Relaxed crystal structures

Ba3Zr2O7 (I4/mmm), relaxed in r2SCAN:
{"group": "I4/mmm", "cell": {"a": 4.204, "c": 21.853}, "sites": [["Ba", "2a", 0, 0, 0], ["Ba", "4e", 0, 0, 0.186], ["Zr", "4e", 0, 0, 0.4027], ["O", "2b", 0, 0, 0.5], ["O", "4e", 0, 0, 0.307], ["O", "8g", 0, 0.5, 0.0962]]}

BaSn3O4 (R3m), relaxed in r2SCAN:
{"group": "R3m", "cell": {"a": 7.867, "c": 9.203}, "sites": [["Ba", "3a", 0, 0, 0], ["Sn", "9b", 0.1366, 0.8634, 0.376], ["O", "3a", 0, 0, 0.4895], ["O", "9b", 0.8689, 0.1311, 0.2632]]}

SrSn3O4 (P-62c), relaxed in r2SCAN:
{"group": "P-62c", "cell": {"a": 7.502, "c": 5.97}, "sites": [["Sr", "2c", "1/3", "2/3", 0.25], ["Sn", "6h", 0.3424, 0.1631, 0.25], ["O", "2d", "2/3", "1/3", 0.25], ["O", "6g", 0.3901, 0, 0]]}
